Relaxed structures from a DFT study of an O vacancy near the interface of monoclinic HfO2(001) on amorphous SiO2

They can include metastable forms and reference structures, such as a clean host or a free molecule. Learned potentials proposed many of the starting structures, and made any amorphous part.

A periodic cell (Hf50O177Si39, charge +1, net moment 1 μB), relaxed in r2SCAN:
266
Lattice="11.4649 0 0 0.1224 11.5557 0 0 0 26.6217" pbc="T T T"
O 0.529 4.077 0.045
O 10.48 1.835 0.097
O 2.88 8.639 0.085
O 7.934 8.842 0.119
O 3.437 11.313 0.088
O 1.175 6.729 0.204
O 6.128 4.157 0.294
O 2.772 2.288 0.51
O 9.644 5.29 0.542
O 0.586 9.305 0.504
O 7.443 0.247 0.627
O 5.468 7.003 0.749
Hf 5.668 11.399 0.674
Hf 3.556 6.777 0.927
Hf 9.993 9.014 0.969
Hf 0.771 2.229 1.209
Hf 7.741 4.493 1.225
Hf 9.117 0.786 1.393
Hf 4.707 3.188 1.373
Hf 2.397 10.092 1.541
Hf 0.131 5.581 1.575
Hf 6.822 7.989 1.677
O 1.18 0.307 1.773
O 8.29 2.687 1.8
O 3.598 4.902 1.752
O 5.842 9.723 1.889
O 10.631 7.355 2.006
O 5.465 1.45 2.364
O 10.123 10.69 2.401
O 0.908 3.768 2.539
O 7.745 6.162 2.463
O 3.282 8.348 2.566
O 10.806 1.747 2.735
O 8.611 8.668 2.729
O 6.284 4.027 2.815
O 1.659 6.267 2.839
O 3.846 10.964 2.777
O 3.533 2.851 3.229
O 10.328 5.115 3.237
O 8.137 0.559 3.291
O 1.239 9.73 3.274
O 5.882 7.575 3.501
Hf 0.327 11.553 3.644
Hf 7.128 2.292 3.668
Hf 2.614 4.616 3.692
Hf 9.492 6.965 3.703
Hf 4.826 9.344 3.74
Hf 3.964 1.05 4.018
Hf 10.86 3.351 4.139
Hf 1.767 7.929 4.124
Hf 8.661 10.301 4.091
Hf 6.311 5.684 4.165
O 1.927 0.788 4.408
O 8.851 3.038 4.492
O 4.313 5.386 4.487
O 6.647 10.03 4.455
O 11.221 7.551 4.575
O 5.856 1.305 5.035
O 10.542 10.543 5.05
O 1.303 3.633 5.104
O 8.215 5.921 5.119
O 3.643 8.24 5.165
O 11.138 1.464 5.336
O 4.361 10.719 5.348
O 6.59 3.769 5.374
O 2.054 6.074 5.439
O 8.941 8.378 5.385
O 3.583 2.047 5.905
O 1.357 8.969 5.927
O 8.274 11.28 5.947
O 10.496 4.376 5.964
O 5.956 6.572 6.069
Hf 1.58 1.738 6.275
Hf 8.483 4.039 6.315
Hf 10.847 8.619 6.336
Hf 6.271 10.948 6.289
Hf 3.924 6.35 6.38
Hf 9.902 0.412 6.7
Hf 5.308 2.733 6.697
Hf 3.102 9.653 6.736
Hf 0.764 5.064 6.788
Hf 7.7 7.338 6.78
O 2.126 11.445 7.038
O 8.955 2.222 7.124
O 6.69 9.096 7.09
O 4.373 4.529 7.162
O 11.305 6.857 7.257
O 6.203 1.038 7.66
O 1.645 3.363 7.726
O 10.872 10.271 7.653
O 8.575 5.628 7.777
O 3.996 7.953 7.779
O 4.774 10.512 7.935
O 0.09 1.3 7.95
O 7.002 3.6 7.963
O 2.447 5.91 8.07
O 9.339 8.182 8.052
O 8.853 0.093 8.549
O 4.278 2.426 8.546
O 2 9.303 8.514
O 11.118 4.713 8.642
O 6.668 7.02 8.714
Hf 7.9 1.85 8.895
Hf 5.667 8.793 8.939
Hf 1.079 11.125 8.871
Hf 3.32 4.191 8.978
Hf 10.226 6.524 9.074
Hf 4.696 0.584 9.282
Hf 7.078 5.143 9.334
Hf 0.144 2.896 9.374
Hf 2.49 7.572 9.437
Hf 9.39 9.831 9.355
O 2.695 0.253 9.667
O 7.388 9.579 9.674
O 9.605 2.479 9.868
O 5.111 4.925 9.907
O 0.533 7.104 9.918
O 11.273 10.13 10.216
O 6.585 0.815 10.26
O 1.996 3.175 10.317
O 4.428 7.699 10.419
O 0.437 1.001 10.547
O 7.3 3.293 10.525
O 8.793 5.487 10.51
O 5.126 10.207 10.514
O 2.817 5.572 10.672
O 9.725 7.932 10.753
O 4.305 1.617 11.068
O 2.127 8.83 11.119
O 8.964 10.891 11.174
O 11.206 3.902 11.264
Hf 2.302 1.194 11.53
Hf 9.172 3.618 11.606
Hf 7.049 10.411 11.588
Hf 4.569 5.914 11.662
Hf 0.156 8.268 11.71
Hf 6.113 2.171 11.794
Hf 10.748 11.524 11.843
Hf 3.871 9.45 11.928
Hf 1.512 4.559 12.062
O 7.37 8.581 12.194
O 3.042 11.131 12.349
Hf 8.54 7.022 12.378
O 4.99 3.859 12.496
O 1.449 6.858 12.585
O 11.002 9.823 12.723
O 9.627 1.662 12.78
O 7.207 0.649 12.871
O 2.53 2.87 12.851
O 7.596 3.061 13.044
O 3.983 7.671 13.023
O 0.707 0.65 13.13
O 9.334 4.956 13.104
O 5.478 10.475 13.096
O 10.509 7.068 13.193
O 3.243 5.372 13.307
O 4.78 1.573 13.598
Si 8.239 1.688 13.647
Si 3.989 3.075 13.554
Si 2.678 6.87 13.634
O 0.452 4.75 13.691
Si 10.576 5.571 13.979
Si 5.044 0.024 14.249
O 8.129 6.996 14.343
O 1.598 9.822 14.27
Si 0.85 11.302 14.467
O 10.798 11.072 15.042
O 3.865 3.48 15.065
O 2.258 7.403 15.099
O 3.94 10.993 15.08
O 8.202 1.67 15.267
O 6.148 0.236 15.391
O 8.933 9.198 15.539
O 10.382 5.386 15.569
Si 1.579 8.812 15.558
O 1.556 0.431 15.697
Si 8.248 7.724 15.767
O 11.488 8.678 15.949
Si 10.335 9.837 16.005
Si 6.891 1.383 16.242
Si 2.918 11.124 16.314
O 5.997 2.738 16.415
O 6.777 7.853 16.399
Si 4.602 3.581 16.491
O 4.774 5.164 16.741
O 2.42 9.612 16.701
O 9.084 6.991 16.977
Si 10.272 5.904 17.103
O 3.541 2.983 17.538
O 10.233 10.4 17.496
O 3.451 0.334 17.56
O 0.204 6.585 17.552
O 4.589 7.711 17.648
O 7.205 0.787 17.707
Si 6.1 8.318 17.779
Si 4.229 6.146 17.919
O 6.338 9.905 17.854
O 2.653 5.985 18.135
O 10.011 4.76 18.259
Si 3.094 1.693 18.387
O 1.517 1.684 18.699
Si 7.035 11.082 18.721
Si 1.239 6.395 18.776
Si 10.07 10.613 19.079
O 5.033 5.643 19.226
O 6.68 7.697 19.175
O 8.471 10.695 19.381
O 10.738 0.4 19.485
O 1.383 7.76 19.608
O 3.991 1.734 19.71
Si 10.73 4.423 19.712
O 0.67 5.231 19.741
Si 0.398 1.49 19.863
O 10.77 9.392 19.886
O 5.939 11.369 19.87
O 11.05 2.87 19.97
Si 6.175 6.43 20.048
O 7.423 5.466 20.339
Si 0.752 8.947 20.48
O 1.825 10.172 20.455
Si 4.834 0.784 20.701
O 9.828 4.873 20.979
O 1.197 1.041 21.224
O 5.874 1.703 21.515
O 5.474 6.816 21.47
O 3.689 0.008 21.584
Si 8.351 5.018 21.585
Si 2.203 11.269 21.604
O 5.234 4.184 21.968
O 0.564 8.496 22.031
O 7.765 3.597 22.167
Si 6.263 2.998 22.374
Si 5.036 5.688 22.548
O 8.305 6.186 22.733
O 1.71 10.625 23.034
O 3.54 5.812 23.084
Si 0.749 9.335 23.401
O 6.057 2.479 23.906
O 5.989 5.811 23.854
Si 7.377 6.585 24.017
O 10.773 9.796 23.954
O 10.118 0.689 24.323
O 7.096 8.149 24.277
O 11.236 2.975 24.406
O 1.69 4.697 24.352
Si 3.21 5.17 24.542
O 8.272 10.398 24.499
O 3.523 1.417 24.581
O 1.337 8.396 24.584
O 10.682 5.484 24.758
Si 9.801 10.753 24.797
Si 4.798 2.423 24.894
O 4.115 3.876 24.934
Si 0.32 4.353 25.055
Si 11.081 1.603 25.195
Si 7.264 9.405 25.299
O 8.115 6.007 25.353
O 1.115 1.061 25.672
O 3.454 6.22 25.692
O 5.931 10.191 25.719
Si 9.669 6.2 25.787
Si 2.751 1.083 25.969
O 10.126 7.711 26.009
Si 1.38 8.21 26.181
O 5.205 1.819 26.368
O 9.967 10.761 26.42

A periodic cell (Hf50O177Si39, charge +2), relaxed in HSE06:
266
Lattice="11.4649 0 0 0.1224 11.5557 0 0 0 26.6217" pbc="T T T"
O 0.53 4.086 0.046
O 10.489 1.841 0.099
O 2.89 8.647 0.081
O 7.947 8.849 0.11
O 3.445 11.326 0.094
O 1.201 6.741 0.221
O 6.136 4.148 0.304
O 2.783 2.299 0.512
O 9.642 5.297 0.542
O 0.598 9.309 0.499
O 7.452 0.265 0.628
Hf 5.687 11.404 0.643
O 5.487 7.01 0.744
Hf 3.575 6.788 0.901
Hf 10.006 9.021 0.955
Hf 0.782 2.24 1.2
Hf 7.743 4.501 1.228
Hf 9.124 0.799 1.39
Hf 4.707 3.194 1.367
Hf 2.403 10.1 1.534
Hf 0.133 5.594 1.57
Hf 6.831 8.007 1.667
O 1.19 0.318 1.78
O 8.297 2.699 1.813
O 3.612 4.923 1.767
O 5.84 9.733 1.884
O 10.638 7.364 2.015
O 5.467 1.469 2.371
O 10.124 10.705 2.403
O 0.909 3.781 2.538
O 7.751 6.174 2.472
O 3.28 8.358 2.566
O 10.822 1.758 2.732
O 8.619 8.679 2.722
O 6.298 4.041 2.819
O 3.843 10.967 2.789
O 1.651 6.269 2.856
O 3.527 2.855 3.217
O 10.329 5.123 3.235
O 8.144 0.569 3.29
O 1.24 9.738 3.264
O 5.884 7.582 3.491
Hf 0.212 0.002 3.627
Hf 7.132 2.298 3.655
Hf 2.627 4.624 3.675
Hf 9.498 6.971 3.691
Hf 4.829 9.348 3.727
Hf 3.967 1.058 4.008
Hf 10.867 3.361 4.127
Hf 1.769 7.939 4.113
Hf 8.659 10.311 4.08
Hf 6.317 5.694 4.16
O 1.931 0.798 4.416
O 8.861 3.043 4.503
O 4.322 5.382 4.508
O 6.651 10.039 4.456
O 11.225 7.562 4.581
O 5.854 1.314 5.038
O 10.54 10.55 5.048
O 1.302 3.648 5.109
O 8.217 5.93 5.137
O 3.641 8.249 5.165
O 11.146 1.471 5.333
O 4.371 10.725 5.348
O 6.602 3.772 5.37
O 2.069 6.083 5.446
O 8.944 8.386 5.375
O 3.585 2.073 5.895
O 1.362 8.998 5.911
O 8.281 11.29 5.947
O 10.507 4.396 5.96
O 5.965 6.59 6.062
Hf 1.589 1.75 6.258
Hf 8.5 4.042 6.297
Hf 10.852 8.668 6.298
Hf 6.279 10.96 6.276
Hf 3.939 6.362 6.371
Hf 9.904 0.438 6.69
Hf 5.313 2.743 6.682
Hf 3.105 9.677 6.72
Hf 0.782 5.073 6.766
Hf 7.706 7.352 6.774
O 2.13 11.467 7.043
O 8.961 2.232 7.138
O 6.698 9.104 7.093
O 4.405 4.55 7.201
O 11.337 6.893 7.252
O 10.873 10.302 7.646
O 6.196 1.052 7.661
O 1.658 3.392 7.733
O 8.596 5.637 7.82
O 3.993 7.975 7.774
O 0.096 1.33 7.949
O 7.012 3.594 7.934
O 4.784 10.516 7.933
O 9.357 8.207 8.033
O 2.467 5.917 8.073
O 4.279 2.434 8.541
O 2.003 9.33 8.502
O 8.863 0.107 8.56
O 11.114 4.736 8.63
O 6.647 7.009 8.692
Hf 7.879 1.844 8.889
Hf 5.672 8.792 8.92
Hf 1.07 11.145 8.858
Hf 3.292 4.17 8.953
Hf 10.299 6.572 8.992
Hf 4.684 0.581 9.277
Hf 7.049 5.124 9.274
Hf 9.387 9.855 9.34
Hf 0.108 2.909 9.381
Hf 2.498 7.61 9.4
O 2.684 0.26 9.668
O 7.395 9.565 9.668
O 9.576 2.529 9.874
O 0.571 7.131 9.887
O 5.148 4.975 9.982
O 11.263 10.139 10.207
O 6.563 0.779 10.261
O 1.95 3.174 10.325
O 4.419 7.667 10.428
O 7.265 3.245 10.491
O 5.124 10.171 10.517
O 0.415 1.01 10.551
O 2.776 5.533 10.678
O 8.416 5.535 10.771
O 9.785 7.855 10.756
O 4.286 1.628 11.049
O 2.141 8.821 11.111
O 8.956 10.84 11.188
O 11.145 3.968 11.251
Hf 2.293 1.184 11.526
Hf 9.114 3.621 11.628
Hf 4.42 5.901 11.649
Hf 7.048 10.343 11.59
Hf 0.191 8.264 11.699
Hf 6.091 2.14 11.784
Hf 10.738 11.51 11.848
Hf 3.874 9.442 11.946
Hf 1.46 4.527 12.084
O 7.318 8.457 12.126
O 3.045 11.12 12.334
Hf 8.655 7.016 12.418
O 4.98 3.873 12.492
O 1.442 6.822 12.568
O 11 9.8 12.703
O 9.599 1.661 12.765
O 2.527 2.857 12.848
O 7.196 0.633 12.86
O 7.575 3.05 13.031
O 3.947 7.633 13.023
O 0.695 0.616 13.126
O 9.347 4.968 13.129
O 5.484 10.454 13.1
O 3.193 5.343 13.315
O 10.553 7.065 13.261
O 4.782 1.571 13.569
Si 8.217 1.674 13.643
Si 3.987 3.075 13.551
O 0.444 4.714 13.725
Si 2.641 6.845 13.652
Si 10.584 5.55 14.031
Si 5.047 0.025 14.24
O 1.585 9.794 14.268
O 8.128 6.982 14.355
Si 0.833 11.27 14.468
O 10.78 11.039 15.029
O 3.883 3.467 15.061
O 2.224 7.384 15.103
O 3.924 11.024 15.052
O 8.186 1.67 15.257
O 6.142 0.243 15.381
O 10.386 5.349 15.607
Si 1.581 8.807 15.574
O 8.951 9.157 15.554
O 1.531 0.399 15.695
Si 8.249 7.694 15.79
O 11.505 8.692 16.002
Si 10.332 9.827 16.03
Si 6.886 1.379 16.249
Si 2.917 11.124 16.302
O 5.996 2.732 16.426
O 6.781 7.843 16.41
Si 4.6 3.572 16.5
O 4.758 5.154 16.745
O 2.461 9.6 16.68
O 9.078 6.949 16.99
Si 10.27 5.871 17.14
O 3.438 0.335 17.544
O 3.533 2.969 17.532
O 10.214 10.42 17.501
O 0.2 6.558 17.574
O 7.204 0.768 17.7
O 4.598 7.695 17.658
Si 6.105 8.303 17.794
Si 4.229 6.135 17.934
O 6.347 9.888 17.871
O 2.655 5.984 18.155
O 10.014 4.73 18.288
Si 3.087 1.684 18.388
O 1.515 1.675 18.707
Si 7.039 11.072 18.729
Si 1.238 6.377 18.798
Si 10.069 10.617 19.09
O 5.046 5.625 19.225
O 6.691 7.676 19.178
O 8.473 10.698 19.393
O 10.74 0.397 19.495
O 1.367 7.744 19.623
O 3.992 1.714 19.701
Si 10.739 4.402 19.739
O 0.675 5.212 19.758
Si 0.405 1.477 19.877
O 10.773 9.391 19.879
O 5.946 11.367 19.871
O 11.062 2.856 20.001
Si 6.185 6.412 20.049
O 7.429 5.449 20.343
Si 0.745 8.937 20.486
O 1.829 10.149 20.462
Si 4.835 0.775 20.7
O 9.833 4.859 20.997
O 1.207 1.018 21.228
O 5.864 1.7 21.515
O 5.477 6.806 21.462
Si 8.354 5.002 21.588
Si 2.213 11.247 21.603
O 3.818 11.548 21.578
O 5.247 4.182 21.98
O 0.546 8.495 22.037
O 7.769 3.581 22.168
Si 6.268 2.988 22.372
Si 5.043 5.687 22.546
O 8.306 6.172 22.731
O 1.725 10.607 23.034
O 3.545 5.802 23.077
Si 0.756 9.33 23.401
O 6.059 2.467 23.904
O 5.988 5.833 23.853
Si 7.384 6.589 24.007
O 10.791 9.803 23.97
O 10.135 0.695 24.328
O 7.121 8.154 24.266
O 11.24 2.982 24.41
O 1.698 4.693 24.356
Si 3.218 5.164 24.532
O 8.288 10.405 24.494
O 3.526 1.419 24.583
O 1.342 8.391 24.585
O 10.692 5.489 24.764
Si 9.814 10.761 24.795
Si 4.802 2.422 24.886
O 4.122 3.874 24.934
Si 0.327 4.357 25.054
Si 11.09 1.613 25.198
O 8.123 6.016 25.344
Si 7.284 9.406 25.284
O 1.125 1.088 25.692
O 3.461 6.212 25.684
O 5.952 10.191 25.709
Si 9.673 6.2 25.783
Si 2.764 1.095 25.973
O 10.141 7.703 26.025
Si 1.392 8.214 26.178
O 5.2 1.819 26.365
O 9.971 10.769 26.42

A periodic cell (Hf50O177Si39, charge +1, net moment 1 μB), relaxed in HSE06:
266
Lattice="11.4649 0 0 0.1224 11.5557 0 0 0 26.6217" pbc="T T T"
O 10.495 1.832 0.105
O 0.53 4.08 0.051
O 2.885 8.643 0.087
O 7.945 8.84 0.111
O 3.45 11.322 0.096
O 1.192 6.736 0.218
O 6.146 4.15 0.309
O 2.784 2.296 0.516
O 9.638 5.294 0.534
O 0.595 9.305 0.508
O 7.455 0.256 0.628
Hf 5.689 11.402 0.663
O 5.47 7.014 0.753
Hf 3.561 6.783 0.925
Hf 10.003 9.015 0.966
Hf 0.784 2.231 1.213
Hf 7.75 4.491 1.241
Hf 9.125 0.791 1.401
Hf 4.716 3.193 1.382
Hf 2.404 10.096 1.547
Hf 0.131 5.587 1.579
Hf 6.826 7.997 1.675
O 1.193 0.312 1.782
O 8.301 2.687 1.814
O 3.612 4.911 1.765
O 5.846 9.73 1.889
O 10.633 7.355 2.012
O 5.468 1.456 2.368
O 10.126 10.693 2.403
O 0.908 3.774 2.541
O 7.745 6.168 2.467
O 3.281 8.352 2.568
O 10.822 1.747 2.736
O 8.618 8.669 2.726
O 6.299 4.026 2.824
O 1.66 6.265 2.845
O 3.848 10.96 2.789
O 3.537 2.852 3.226
O 10.328 5.116 3.231
O 8.145 0.559 3.291
O 1.245 9.734 3.272
O 5.885 7.578 3.493
Hf 0.335 11.552 3.644
Hf 7.136 2.289 3.672
Hf 2.62 4.618 3.69
Hf 9.496 6.965 3.702
Hf 4.831 9.345 3.739
Hf 3.965 1.052 4.021
Hf 10.864 3.353 4.142
Hf 1.766 7.93 4.126
Hf 8.664 10.302 4.094
Hf 6.313 5.688 4.169
O 1.931 0.792 4.414
O 8.857 3.039 4.499
O 4.318 5.386 4.495
O 6.653 10.03 4.459
O 11.224 7.555 4.578
O 5.855 1.31 5.037
O 1.303 3.638 5.106
O 8.214 5.928 5.12
O 10.542 10.55 5.051
O 3.641 8.246 5.165
O 11.148 1.466 5.336
O 6.601 3.769 5.376
O 2.063 6.075 5.437
O 8.951 8.38 5.383
O 4.373 10.718 5.35
O 3.587 2.053 5.9
O 1.361 8.973 5.924
O 8.28 11.285 5.941
O 10.501 4.383 5.957
O 5.96 6.582 6.063
Hf 1.588 1.744 6.273
Hf 8.49 4.044 6.312
Hf 10.854 8.625 6.334
Hf 6.279 10.954 6.287
Hf 3.93 6.356 6.376
Hf 9.905 0.419 6.702
Hf 5.311 2.741 6.697
Hf 3.105 9.661 6.736
Hf 0.767 5.071 6.788
Hf 7.703 7.346 6.781
O 2.13 11.45 7.04
O 8.961 2.227 7.128
O 6.697 9.103 7.095
O 4.38 4.536 7.166
O 11.308 6.862 7.257
O 6.202 1.046 7.66
O 1.645 3.37 7.727
O 10.872 10.277 7.652
O 8.573 5.635 7.775
O 3.995 7.961 7.777
O 0.098 1.303 7.948
O 4.783 10.515 7.934
O 7.011 3.602 7.96
O 2.455 5.912 8.063
O 9.347 8.186 8.051
O 8.854 0.095 8.543
O 4.281 2.431 8.539
O 2.006 9.31 8.511
O 11.121 4.717 8.633
O 6.67 7.023 8.705
Hf 7.903 1.852 8.89
Hf 5.672 8.797 8.934
Hf 1.083 11.128 8.867
Hf 3.323 4.194 8.971
Hf 10.23 6.526 9.069
Hf 4.697 0.589 9.28
Hf 7.079 5.148 9.329
Hf 0.143 2.901 9.374
Hf 2.49 7.575 9.431
Hf 9.389 9.836 9.355
O 2.698 0.265 9.663
O 7.391 9.58 9.68
O 9.608 2.482 9.867
O 5.114 4.931 9.905
O 0.536 7.109 9.916
O 11.27 10.142 10.212
O 6.582 0.827 10.259
O 1.993 3.186 10.317
O 4.427 7.707 10.413
O 0.446 1.007 10.548
O 7.309 3.298 10.515
O 8.791 5.491 10.502
O 5.133 10.209 10.512
O 2.823 5.576 10.664
O 9.735 7.929 10.754
O 4.307 1.629 11.057
O 2.131 8.824 11.113
O 8.969 10.895 11.17
O 11.207 3.911 11.25
Hf 2.312 1.201 11.524
Hf 9.176 3.625 11.595
Hf 7.055 10.415 11.587
Hf 4.571 5.921 11.651
Hf 0.16 8.27 11.706
Hf 6.113 2.184 11.788
Hf 10.754 11.526 11.84
Hf 3.872 9.454 11.92
Hf 1.513 4.566 12.053
O 7.381 8.593 12.204
O 3.037 11.13 12.331
Hf 8.545 7.031 12.386
O 4.996 3.873 12.492
O 1.451 6.853 12.581
O 11.016 9.828 12.715
O 9.623 1.662 12.776
O 2.537 2.88 12.846
O 7.203 0.661 12.866
O 7.604 3.067 13.028
O 3.983 7.667 13.008
O 0.702 0.644 13.137
O 9.329 4.969 13.09
O 5.475 10.488 13.09
O 10.511 7.068 13.196
O 3.245 5.371 13.295
Si 3.993 3.096 13.547
O 4.787 1.593 13.581
Si 8.238 1.696 13.639
Si 2.682 6.868 13.623
O 0.445 4.748 13.675
Si 10.573 5.568 13.971
Si 5.046 0.046 14.234
O 8.128 6.993 14.348
O 1.602 9.819 14.27
Si 0.839 11.287 14.467
O 10.794 11.044 15.049
O 3.887 3.49 15.06
O 2.273 7.406 15.085
O 3.931 11.047 15.062
O 8.196 1.683 15.257
O 6.146 0.253 15.378
O 10.386 5.365 15.558
Si 1.605 8.813 15.556
O 8.964 9.158 15.571
O 1.533 0.415 15.704
Si 8.253 7.697 15.78
O 11.526 8.68 15.979
Si 10.354 9.816 16.027
Si 6.893 1.389 16.237
Si 2.916 11.134 16.302
O 6.001 2.741 16.427
O 6.787 7.853 16.411
Si 4.606 3.582 16.494
O 2.465 9.61 16.681
O 4.769 5.162 16.755
O 9.069 6.931 16.979
Si 10.268 5.86 17.096
O 3.539 2.976 17.528
O 10.246 10.386 17.512
O 3.434 0.338 17.555
O 0.19 6.552 17.551
O 7.209 0.778 17.693
O 4.595 7.706 17.65
Si 6.104 8.312 17.787
Si 4.221 6.148 17.926
O 6.343 9.897 17.87
O 2.645 5.998 18.137
O 10.02 4.71 18.245
Si 3.089 1.694 18.383
O 1.516 1.694 18.705
Si 7.042 11.084 18.718
Si 1.224 6.379 18.776
Si 10.073 10.613 19.089
O 5.016 5.646 19.235
O 6.677 7.687 19.18
O 8.476 10.705 19.38
O 10.743 0.398 19.484
O 1.345 7.742 19.611
O 3.989 1.727 19.702
Si 10.729 4.399 19.707
O 0.665 5.209 19.735
Si 0.404 1.48 19.869
O 10.762 9.398 19.911
O 5.952 11.384 19.865
O 11.054 2.856 19.995
Si 6.165 6.425 20.05
O 7.405 5.451 20.33
Si 0.74 8.933 20.491
O 1.828 10.143 20.458
Si 4.833 0.783 20.694
O 9.813 4.864 20.956
O 1.206 1.015 21.219
O 5.857 1.708 21.517
O 5.469 6.815 21.469
Si 8.342 5.009 21.568
Si 2.211 11.245 21.596
O 3.817 11.547 21.566
O 5.24 4.19 21.983
O 0.561 8.485 22.041
O 7.762 3.59 22.158
Si 6.262 2.996 22.375
Si 5.04 5.694 22.553
O 8.302 6.184 22.705
O 1.725 10.606 23.027
O 3.545 5.812 23.091
Si 0.758 9.329 23.404
O 5.997 5.837 23.85
O 6.062 2.473 23.905
Si 7.392 6.599 23.994
O 10.788 9.803 23.956
O 10.139 0.691 24.332
O 7.121 8.162 24.259
O 11.241 2.976 24.416
O 1.704 4.68 24.36
Si 3.218 5.166 24.545
O 8.289 10.403 24.495
O 3.531 1.423 24.589
O 1.342 8.399 24.592
O 10.703 5.488 24.763
Si 9.816 10.756 24.798
Si 4.807 2.425 24.895
O 4.132 3.879 24.932
Si 0.331 4.351 25.062
Si 11.095 1.606 25.206
O 8.138 6.02 25.319
Si 7.283 9.408 25.291
O 1.131 1.079 25.688
O 3.454 6.212 25.697
O 5.953 10.193 25.714
Si 9.68 6.201 25.78
Si 2.768 1.093 25.98
O 10.144 7.705 26.019
Si 1.387 8.212 26.187
O 5.207 1.822 26.369
O 9.976 10.758 26.419
